Relaxed structures: Ti7GaN2

In Ti7GaN2, every Ga atom was replaced by Al or In. Each began in the structure of Ti7GaN2, and the atoms and the lattice relaxed within its symmetry.

Ti7GaN2 (Fm-3m), relaxed in MS1 (VASP):
{"group": "Fm-3m", "cell": {"a": 8.275}, "sites": [["Ga", "4b", 0, 0, 0.5], ["N", "8c", 0.25, 0.25, 0.25], ["Ti", "4a", 0, 0, 0], ["Ti", "24d", 0, 0.25, 0.25]]}

Ti7AlN2 (Fm-3m), relaxed in MS1 (VASP):
{"group": "Fm-3m", "cell": {"a": 8.298}, "sites": [["Al", "4b", 0, 0, 0.5], ["N", "8c", 0.25, 0.25, 0.25], ["Ti", "4a", 0, 0, 0], ["Ti", "24d", 0, 0.25, 0.25]]}

Ti7InN2 (Fm-3m), relaxed in MS1 (VASP):
{"group": "Fm-3m", "cell": {"a": 8.363}, "sites": [["In", "4b", 0, 0, 0.5], ["N", "8c", 0.25, 0.25, 0.25], ["Ti", "4a", 0, 0, 0], ["Ti", "24d", 0, 0.25, 0.25]]}
